Relaxed structures from a DFT study of these cases:
- solid Ti(mmp)2(OtBu)2; molecular crystal, 4 formula units per primitive cell, hypothetical packing copied from the Hf analogue, an ordered model of a disordered crystal
- gaseous Ti(mmp)2(OtBu)2; 4 formula units per primitive cell, hypothetical packing copied from the Hf analogue, an ordered model of a disordered crystal

They can include metastable forms, forms that only their symmetry keeps from distorting, and reference structures, such as a clean host or a free molecule. Many lattices were held, and may come from another functional.

The crystal (TiC18H40O6), relaxed in rev-vdW-DF2 with the lattice free:
{"group": "P2_12_12_1", "cell": {"a": 9.788, "b": 10.546, "c": 21.216}, "sites": [["C", "4a", 0.0034, 0.2686, 0.5089], ["C", "4a", 0.0423, 0.261, 0.2399], ["C", "4a", 0.0576, 0.5305, 0.099], ["C", "4a", 0.0915, 0.1667, 0.7477], ["C", "4a", 0.0973, 0.9435, 0.7086], ["C", "4a", 0.1072, 0.6244, 0.2053], ["C", "4a", 0.1077, 0.8863, 0.5406], ["C", "4a", 0.138, 0.4225, 0.4551], ["C", "4a", 0.1617, 0.2012, 0.068], ["C", "4a", 0.1635, 0.6006, 0.1392], ["C", "4a", 0.174, 0.4637, 0.3879], ["C", "4a", 0.1787, 0.0466, 0.7424], ["C", "4a", 0.1923, 0.0653, 0.9714], ["C", "4a", 0.2044, 0.4768, 0.6439], ["C", "4a", 0.2228, 0.0019, 0.8079], ["C", "4a", 0.2267, 0.6313, 0.8579], ["C", "4a", 0.2377, 0.5961, 0.3896], ["C", "4a", 0.2379, 0.0882, 0.0396], ["H", "4a", 0.0051, 0.6465, 0.7275], ["H", "4a", 0.0052, 0.9187, 0.7358], ["H", "4a", 0.0313, 0.8429, 0.9581], ["H", "4a", 0.0319, 0.4377, 0.1199], ["H", "4a", 0.0365, 0.087, 0.4051], ["H", "4a", 0.0416, 0.7996, 0.2891], ["H", "4a", 0.051, 0.1831, 0.0689], ["H", "4a", 0.0518, 0.9734, 0.5281], ["H", "4a", 0.0573, 0.5404, 0.2264], ["H", "4a", 0.0658, 0.9776, 0.6619], ["H", "4a", 0.0677, 0.2042, 0.7004], ["H", "4a", 0.0743, 0.8543, 0.5874], ["H", "4a", 0.0809, 0.0525, 0.9686], ["H", "4a", 0.0809, 0.703, 0.0004], ["H", "4a", 0.0811, 0.8121, 0.5061], ["H", "4a", 0.0869, 0.1774, 0.2163], ["H", "4a", 0.0921, 0.5026, 0.4815], ["H", "4a", 0.0922, 0.2189, 0.5295], ["H", "4a", 0.0988, 0.5135, 0.0515], ["H", "4a", 0.1194, 0.3347, 0.2478], ["H", "4a", 0.1258, 0.4224, 0.6694], ["H", "4a", 0.1283, 0.6321, 0.8833], ["H", "4a", 0.133, 0.9781, 0.837], ["H", "4a", 0.1462, 0.2401, 0.7745], ["H", "4a", 0.1595, 0.8571, 0.7027], ["H", "4a", 0.1623, 0.6661, 0.4062], ["H", "4a", 0.1655, 0.4988, 0.5965], ["H", "4a", 0.1725, 0.4011, 0.921], ["H", "4a", 0.1811, 0.2877, 0.0402], ["H", "4a", 0.1899, 0.6563, 0.2371], ["H", "4a", 0.1961, 0.2179, 0.1167], ["H", "4a", 0.2059, 0.6042, 0.8087], ["H", "4a", 0.2113, 0.0824, 0.3045], ["H", "4a", 0.2195, 0.9228, 0.3321], ["H", "4a", 0.2199, 0.1464, 0.9413], ["H", "4a", 0.2218, 0.5674, 0.6688], ["H", "4a", 0.2278, 0.3877, 0.4816], ["H", "4a", 0.2288, 0.3762, 0.842], ["H", "4a", 0.2296, 0.2726, 0.3586], ["H", "4a", 0.2422, 0.9797, 0.9525], ["O", "4a", 0.009, 0.7251, 0.1992], ["O", "4a", 0.0394, 0.323, 0.4491], ["O", "4a", 0.0498, 0.4684, 0.3532], ["O", "4a", 0.1936, 0.7211, 0.1122], ["O", "4a", 0.2005, 0.9259, 0.2073], ["O", "4a", 0.2096, 0.9765, 0.0753], ["Ti", "4a", 0.1171, 0.8812, 0.1332]]}

A free molecule (18 C, 40 H, 6 O and 1 Ti atoms), relaxed in rev-vdW-DF2:
65
pbc="F F F"
H -0.932 -3.087 1.157
H -1.046 -2.209 2.715
H 0.141 -3.561 2.537
H 3.476 -1.036 -2.276
H 2.993 0.312 -1.171
H 2.42 0.292 -2.876
H 1.002 1.723 -3.443
H 0.116 3.224 -3.814
H -0.758 1.665 -3.742
H 0.75 3.324 -0.048
H 1.076 4.206 -1.573
H 1.878 2.641 -1.236
H -2.364 2.687 -2.072
H -1.456 4.225 -2.132
H -1.746 3.423 -0.566
H -1.091 2.044 3.044
H -2.665 2.827 2.712
H -1.418 2.725 1.432
H -3.126 1.514 -0.117
H -4.371 1.596 1.165
H -3.899 0.019 0.462
H -3.336 -0.926 2.713
H -3.808 0.606 3.504
H -2.182 -0.078 3.786
H 3.17 -1.634 0.677
H 4.026 -1.264 2.206
H 4.118 -0.126 0.837
H 3.287 1.724 2.358
H 3.1 0.617 3.749
H 1.703 1.578 3.165
H -2.192 -3.42 -2.438
H -1.862 -1.894 -3.3
H -1.013 -3.399 -3.78
H -0.503 -4.343 -0.789
H 1.083 -3.539 -0.602
H 0.696 -4.433 -2.106
H 1.794 -1.773 3.239
H 0.488 -0.526 3.141
H 1.475 -2.32 -3.197
H 0.358 -0.902 -3.252
O -0.363 1.186 -1.188
O -1.369 0.078 1.265
O 1.501 0.482 0.788
O -0.851 -1.688 -0.888
O 0.614 -1.807 1.516
O 1.525 -1.046 -1.541
C -0.365 -2.727 2.021
C 2.673 -0.329 -2
C 0.054 2.257 -3.291
C 0.942 3.208 -1.125
C -1.527 3.248 -1.629
C -1.872 2.194 2.281
C -3.527 1.008 0.77
C -2.973 0.063 3.032
C 3.458 -0.828 1.368
C 2.6 1.022 2.853
C -1.408 -2.824 -2.926
C 0.283 -3.783 -1.317
C 1.261 -1.073 2.568
C 0.796 -1.682 -2.6
C -0.218 2.466 -1.795
C -2.43 0.841 1.827
C 2.211 -0.09 1.876
C -0.307 -2.497 -1.915
Ti -0.092 -0.18 -0.017

A free molecule (18 C, 40 H, 6 O and 1 Ti atoms), relaxed in rev-vdW-DF2:
65
pbc="F F F"
H 1.998 2.547 -0.816
H 1.826 1.985 -2.512
H 3.449 1.96 -1.724
H 1.407 -2.472 1.747
H 0.374 -1.937 3.114
H 2.17 -1.837 3.26
H -3.292 -1.217 2.611
H -4.341 -2.159 1.51
H -3.97 -0.448 1.151
H -0.803 -3.362 0.813
H -2.448 -3.939 1.22
H -1.522 -2.99 2.413
H -3.087 -1.107 -1.153
H -3.399 -2.834 -0.828
H -1.754 -2.285 -1.281
H -0.414 3.335 -1.146
H -1.646 3.849 -2.339
H -0.204 2.952 -2.885
H -1.554 1.111 -3.935
H -3.054 1.997 -3.532
H -2.848 0.298 -3.015
H -3.286 0.968 -0.589
H -3.46 2.684 -1.047
H -2.253 2.197 0.186
H 3.366 -1.418 0.307
H 4.099 -2.376 -1.016
H 2.943 -3.144 0.102
H 1.542 -3.867 -1.884
H 2.622 -3.052 -3.051
H 0.877 -2.647 -3.003
H 0.211 3.906 2.364
H -0.881 2.647 3.002
H 0.58 3.122 3.926
H 2.994 1.557 1.431
H 2.912 2.529 2.933
H 2.455 3.262 1.373
H 3.328 -0.439 -2.438
H 1.575 -0.323 -2.868
H 1.605 0.547 3.787
H -0.117 0.355 3.266
O -1.346 -0.77 0.899
O -0.732 0.725 -1.467
O 0.829 -1.636 -0.58
O 0.351 1.661 0.902
O 2.101 0.524 -1.048
O 1.296 -0.449 1.977
C 2.365 1.834 -1.562
C 1.314 -1.754 2.568
C -3.559 -1.385 1.556
C -1.735 -3.108 1.339
C -2.662 -2.022 -0.718
C -0.938 3.049 -2.07
C -2.327 1.256 -3.164
C -2.737 1.904 -0.758
C 3.179 -2.211 -0.431
C 1.751 -2.913 -2.39
C 0.172 2.955 2.916
C 2.425 2.334 1.963
C 2.296 -0.494 -2.045
C 0.915 0.565 2.922
C -2.32 -1.813 0.763
C -1.682 1.725 -1.857
C 2.008 -1.825 -1.346
C 0.969 1.89 2.159
Ti 0.064 0.001 0.018
